Relaxed structures: Fm-3m LiF(100) on Fd-3m Si(100)

9 cells of LiF(100) on 5 of Si(100), with [01-1] along [01-3]; the film is strained by +2.1% and +2.1% in the plane and −1.1% along its normal. The learned potential PET-MAD placed the film on the substrate, for up to three pairs of terminations. DFT then relaxed up to 6 Å on each side of the interface, with the rest of the substrate held and the rest of the film rigid, and the same atoms of each slab alone.

The interface (81 F, 10 H, 81 Li and 85 Si atoms), relaxed in r2SCAN+rVV10:
257
Lattice="3.8403 7.6806 0 -7.6806 3.8403 0 0 0 56" pbc="T T F"
H -1.918 1.659 7.256
H -5.758 5.5 7.256
H -1.918 5.5 7.256
H 1.923 5.5 7.256
H -1.918 9.34 7.256
H -5.766 3.691 8.406
H -1.926 3.691 8.406
H -5.766 7.531 8.406
H -1.926 7.531 8.406
H 1.915 7.531 8.406
Si -1.92 2.223 8.63
Si -5.761 6.063 8.63
Si -1.92 6.063 8.63
Si 1.92 6.063 8.63
Si -1.92 9.904 8.63
Si -0.001 1.895 9.921
Si -3.842 5.736 9.921
Si -0.001 5.736 9.921
Si -3.842 9.576 9.921
Si -0.001 9.576 9.921
Si -3.84 3.818 11.278
Si 0 3.818 11.278
Si -3.84 7.658 11.278
Si 0 7.658 11.278
Si -3.84 11.498 11.278
Si -5.761 3.842 12.634
Si -1.921 3.842 12.634
Si 1.92 3.842 12.634
Si -1.921 7.683 12.634
Si 1.92 7.683 12.634
Si -1.92 1.92 13.988
Si -5.76 5.76 13.988
Si -1.92 5.76 13.988
Si 1.92 5.76 13.988
Si -1.92 9.601 13.988
Si -3.84 1.92 15.346
Si 0 1.92 15.346
Si -3.84 5.76 15.346
Si 0 5.76 15.346
Si -3.84 9.601 15.346
Si 0 0 16.704
Si -3.84 3.84 16.704
Si 0 3.84 16.704
Si -3.84 7.681 16.704
Si 0 7.681 16.704
Si -5.76 3.84 18.062
Si -1.92 3.84 18.062
Si 1.92 3.84 18.062
Si -1.92 7.681 18.062
Si 1.92 7.681 18.062
Si -1.92 1.92 19.419
Si -5.76 5.76 19.419
Si -1.92 5.76 19.419
Si 1.92 5.76 19.419
Si -1.92 9.601 19.419
Si -3.84 1.92 20.777
Si 0 1.92 20.777
Si -3.84 5.76 20.777
Si 0 5.76 20.777
Si -3.84 9.601 20.777
Si 0 0 22.135
Si -3.84 3.84 22.135
Si 0 3.84 22.135
Si -3.84 7.681 22.135
Si 0 7.681 22.135
Si -5.76 3.84 23.493
Si -1.92 3.84 23.493
Si 1.92 3.84 23.493
Si -1.92 7.681 23.493
Si 1.92 7.681 23.493
Si -1.92 1.92 24.851
Si -5.76 5.76 24.851
Si -1.92 5.76 24.851
Si 1.92 5.76 24.851
Si -1.92 9.601 24.851
Si 0.003 1.854 26.209
Si -3.834 1.976 26.193
Si -0.007 5.708 26.189
Si -3.848 5.856 26.189
Si -3.84 9.594 26.267
Si -0.033 3.754 27.546
Si -3.808 3.955 27.509
Si -0.002 7.681 27.452
Si -3.857 7.699 27.678
Si 3.811 7.667 27.669
Si -1.929 3.896 28.909
Si -5.682 3.977 28.94
Si -1.845 7.563 28.935
Si 1.85 3.79 29.02
Si 1.801 7.673 28.952
Si -0.998 9.604 29.677
Si -2.581 1.964 30.096
Si 1.012 5.752 30.093
Si -6.58 5.739 30.185
Si -1.367 5.713 30.291
F 1.513 5.815 31.749
Li 0.228 1.618 32.924
Li 1.646 4.016 32.935
Li 3.019 6.747 32.917
F -1.678 0.886 33.038
Li -2.301 2.92 32.981
F -6.74 3.523 33.019
F -0.345 3.588 33.02
Li -1.243 5.377 32.962
F -5.437 6.082 32.999
Li -3.514 6.727 33.027
Li 0.218 8.259 33.001
F -4.117 8.614 33.023
F -4.243 2.307 33.118
Li -4.855 4.172 33.054
F -2.991 4.788 33.113
F -1.543 7.398 33.084
Li -2.268 9.282 33.082
Li -0.358 3.542 34.946
F 1.559 4.226 34.929
F 2.797 6.699 34.94
Li -1.639 0.966 34.962
F 0.278 1.619 34.971
Li -4.209 2.292 35.026
F -2.274 2.891 35.003
Li -6.762 3.549 34.976
F -4.866 4.19 35.041
Li -2.951 4.804 35.016
F -0.948 5.471 34.967
Li -5.484 6.083 34.978
F -3.552 6.734 35.008
Li -1.615 7.371 34.993
F 0.31 7.974 34.991
Li -4.191 8.648 34.964
F -2.282 9.302 35.029
Li 0.923 6.096 35.149
F -1.637 0.969 36.959
Li 0.27 1.623 36.95
F -4.198 2.256 36.972
Li -2.27 2.893 36.956
F -6.778 3.54 36.963
F -0.352 3.545 36.954
Li -4.856 4.185 36.975
Li 1.564 4.164 36.968
F -2.915 4.82 36.968
Li -1.014 5.449 36.969
F -5.489 6.112 36.959
F 0.925 6.093 36.996
Li -3.561 6.745 36.959
Li 2.854 6.739 36.969
F -1.631 7.374 36.967
Li 0.279 8.033 36.974
F -4.211 8.659 36.961
Li -2.289 9.296 36.963
Li -1.643 0.98 38.932
F 0.277 1.62 38.932
Li -4.203 2.26 38.932
F -2.283 2.9 38.932
Li -6.763 3.54 38.932
Li -0.363 3.54 38.932
F -4.843 4.18 38.932
F 1.557 4.18 38.932
Li -2.923 4.82 38.932
F -1.003 5.46 38.932
Li -5.483 6.101 38.932
Li 0.917 6.101 38.932
F -3.563 6.74 38.932
F 2.837 6.74 38.932
Li -1.643 7.381 38.932
F 0.277 8.021 38.932
Li -4.203 8.661 38.932
F -2.283 9.301 38.932
F -1.643 0.98 40.894
Li 0.277 1.62 40.894
F -4.203 2.26 40.894
Li -2.283 2.9 40.894
F -6.763 3.54 40.894
F -0.363 3.54 40.894
Li -4.843 4.18 40.894
Li 1.557 4.18 40.894
F -2.923 4.82 40.894
Li -1.003 5.46 40.894
F -5.483 6.101 40.894
F 0.917 6.101 40.894
Li -3.563 6.74 40.894
Li 2.837 6.74 40.894
F -1.643 7.381 40.894
Li 0.277 8.021 40.894
F -4.203 8.661 40.894
Li -2.283 9.301 40.894
Li -1.643 0.98 42.856
F 0.277 1.62 42.856
Li -4.203 2.26 42.856
F -2.283 2.9 42.856
Li -6.763 3.54 42.856
Li -0.363 3.54 42.856
F -4.843 4.18 42.856
F 1.557 4.18 42.856
Li -2.923 4.82 42.856
F -1.003 5.46 42.856
Li -5.483 6.101 42.856
Li 0.917 6.101 42.856
F -3.563 6.74 42.856
F 2.837 6.74 42.856
Li -1.643 7.381 42.856
F 0.277 8.021 42.856
Li -4.203 8.661 42.856
F -2.283 9.301 42.856
F -1.643 0.98 44.818
Li 0.277 1.62 44.818
F -4.203 2.26 44.818
Li -2.283 2.9 44.818
F -6.763 3.54 44.818
F -0.363 3.54 44.818
Li -4.843 4.18 44.818
Li 1.557 4.18 44.818
F -2.923 4.82 44.818
Li -1.003 5.46 44.818
F -5.483 6.101 44.818
F 0.917 6.101 44.818
Li -3.563 6.74 44.818
Li 2.837 6.74 44.818
F -1.643 7.381 44.818
Li 0.277 8.021 44.818
F -4.203 8.661 44.818
Li -2.283 9.301 44.818
Li -1.637 0.983 46.795
F 0.279 1.62 46.783
Li -4.197 2.263 46.795
F -2.281 2.9 46.783
Li -6.757 3.543 46.795
Li -0.357 3.543 46.795
F -4.841 4.18 46.783
F 1.559 4.18 46.783
Li -2.917 4.823 46.795
F -1.001 5.46 46.783
Li -5.477 6.103 46.795
Li 0.923 6.103 46.795
F -3.561 6.74 46.783
F 2.839 6.74 46.783
Li -1.637 7.383 46.795
F 0.279 8.02 46.783
Li -4.197 8.664 46.795
F -2.281 9.3 46.783
Li 0.279 1.62 48.708
Li -2.281 2.9 48.708
Li -4.841 4.181 48.708
Li 1.559 4.181 48.708
Li -1.001 5.461 48.708
Li -3.561 6.741 48.708
Li 2.839 6.741 48.708
Li 0.279 8.021 48.708
Li -2.281 9.301 48.708
F -1.639 0.981 48.787
F -4.199 2.261 48.787
F -6.76 3.541 48.787
F -0.359 3.541 48.787
F -2.919 4.821 48.787
F -5.479 6.101 48.787
F 0.921 6.101 48.787
F -1.639 7.381 48.787
F -4.199 8.662 48.787

The strained slab of Fm-3m LiF(100) alone (81 F and 81 Li atoms), relaxed in r2SCAN+rVV10:
162
Lattice="3.8403 7.6806 0 -7.6806 3.8403 0 0 0 28.8" pbc="T T F"
F -1.655 0.992 6.524
F -4.216 2.272 6.524
F -6.776 3.552 6.524
F -0.375 3.552 6.524
F -2.935 4.832 6.524
F -5.496 6.112 6.524
F 0.905 6.113 6.523
F -1.655 7.393 6.524
F -4.215 8.672 6.524
Li 0.263 1.631 6.584
Li -2.297 2.911 6.583
Li -4.858 4.191 6.583
Li 1.544 4.192 6.582
Li -1.018 5.47 6.583
Li -3.576 6.752 6.584
Li 2.823 6.752 6.582
Li 0.263 8.033 6.583
Li -2.298 9.31 6.583
Li -1.658 0.99 8.501
F 0.264 1.632 8.513
Li -4.218 2.272 8.501
F -2.296 2.912 8.514
Li -6.778 3.551 8.501
Li -0.377 3.552 8.501
F -4.856 4.192 8.513
F 1.545 4.192 8.513
Li -2.938 4.831 8.501
F -1.015 5.473 8.513
Li -5.498 6.111 8.501
Li 0.903 6.111 8.501
F -3.576 6.752 8.513
F 2.825 6.753 8.513
Li -1.656 7.391 8.501
F 0.265 8.033 8.513
Li -4.218 8.672 8.501
F -2.296 9.313 8.514
F -1.656 0.992 10.477
Li 0.261 1.632 10.477
F -4.217 2.272 10.477
Li -2.298 2.912 10.477
F -6.777 3.552 10.477
F -0.376 3.552 10.477
Li -4.859 4.191 10.477
Li 1.542 4.191 10.477
F -2.936 4.832 10.477
Li -1.019 5.472 10.477
F -5.497 6.113 10.477
F 0.904 6.113 10.477
Li -3.579 6.752 10.477
Li 2.822 6.752 10.478
F -1.656 7.393 10.477
Li 0.262 8.032 10.477
F -4.216 8.673 10.477
Li -2.299 9.312 10.477
Li -1.658 0.992 12.443
F 0.263 1.632 12.443
Li -4.218 2.272 12.443
F -2.298 2.913 12.443
Li -6.778 3.553 12.443
Li -0.377 3.553 12.443
F -4.858 4.193 12.443
F 1.543 4.193 12.443
Li -2.938 4.833 12.443
F -1.018 5.473 12.443
Li -5.498 6.113 12.443
Li 0.903 6.113 12.443
F -3.578 6.753 12.443
F 2.823 6.753 12.443
Li -1.658 7.393 12.443
F 0.263 8.033 12.443
Li -4.218 8.673 12.443
F -2.298 9.313 12.443
F -1.658 0.992 14.405
Li 0.263 1.632 14.405
F -4.218 2.272 14.405
Li -2.298 2.913 14.405
F -6.778 3.553 14.405
F -0.377 3.553 14.405
Li -4.858 4.193 14.405
Li 1.543 4.193 14.405
F -2.938 4.833 14.405
Li -1.018 5.473 14.405
F -5.498 6.113 14.405
F 0.903 6.113 14.405
Li -3.578 6.753 14.405
Li 2.823 6.753 14.405
F -1.658 7.393 14.405
Li 0.263 8.033 14.405
F -4.218 8.673 14.405
Li -2.298 9.313 14.405
Li -1.658 0.992 16.367
F 0.263 1.632 16.367
Li -4.218 2.272 16.367
F -2.298 2.913 16.367
Li -6.778 3.553 16.367
Li -0.377 3.553 16.367
F -4.858 4.193 16.367
F 1.543 4.193 16.367
Li -2.938 4.833 16.367
F -1.018 5.473 16.367
Li -5.498 6.113 16.367
Li 0.903 6.113 16.367
F -3.578 6.753 16.367
F 2.823 6.753 16.367
Li -1.658 7.393 16.367
F 0.263 8.033 16.367
Li -4.218 8.673 16.367
F -2.298 9.313 16.367
F -1.658 0.992 18.329
Li 0.263 1.632 18.329
F -4.218 2.272 18.329
Li -2.298 2.913 18.329
F -6.778 3.553 18.329
F -0.377 3.553 18.329
Li -4.858 4.193 18.329
Li 1.543 4.193 18.329
F -2.938 4.833 18.329
Li -1.018 5.473 18.329
F -5.498 6.113 18.329
F 0.903 6.113 18.329
Li -3.578 6.753 18.329
Li 2.823 6.753 18.329
F -1.658 7.393 18.329
Li 0.263 8.033 18.329
F -4.218 8.673 18.329
Li -2.298 9.313 18.329
Li -1.652 0.995 20.306
F 0.264 1.632 20.294
Li -4.212 2.275 20.306
F -2.296 2.912 20.294
Li -6.772 3.555 20.306
Li -0.372 3.555 20.306
F -4.856 4.192 20.294
F 1.544 4.192 20.294
Li -2.932 4.836 20.306
F -1.016 5.473 20.294
Li -5.492 6.116 20.306
Li 0.909 6.116 20.306
F -3.576 6.753 20.294
F 2.824 6.753 20.294
Li -1.652 7.396 20.306
F 0.264 8.033 20.294
Li -4.212 8.676 20.306
F -2.296 9.313 20.294
Li 0.264 1.633 22.219
Li -2.296 2.913 22.219
Li -4.856 4.193 22.219
Li 1.544 4.193 22.219
Li -1.016 5.473 22.219
Li -3.576 6.753 22.219
Li 2.824 6.753 22.219
Li 0.264 8.033 22.219
Li -2.296 9.313 22.219
F -1.654 0.993 22.298
F -4.214 2.273 22.298
F -6.774 3.554 22.298
F -0.374 3.553 22.298
F -2.934 4.834 22.298
F -5.494 6.114 22.298
F 0.906 6.114 22.298
F -1.654 7.394 22.298
F -4.214 8.674 22.298
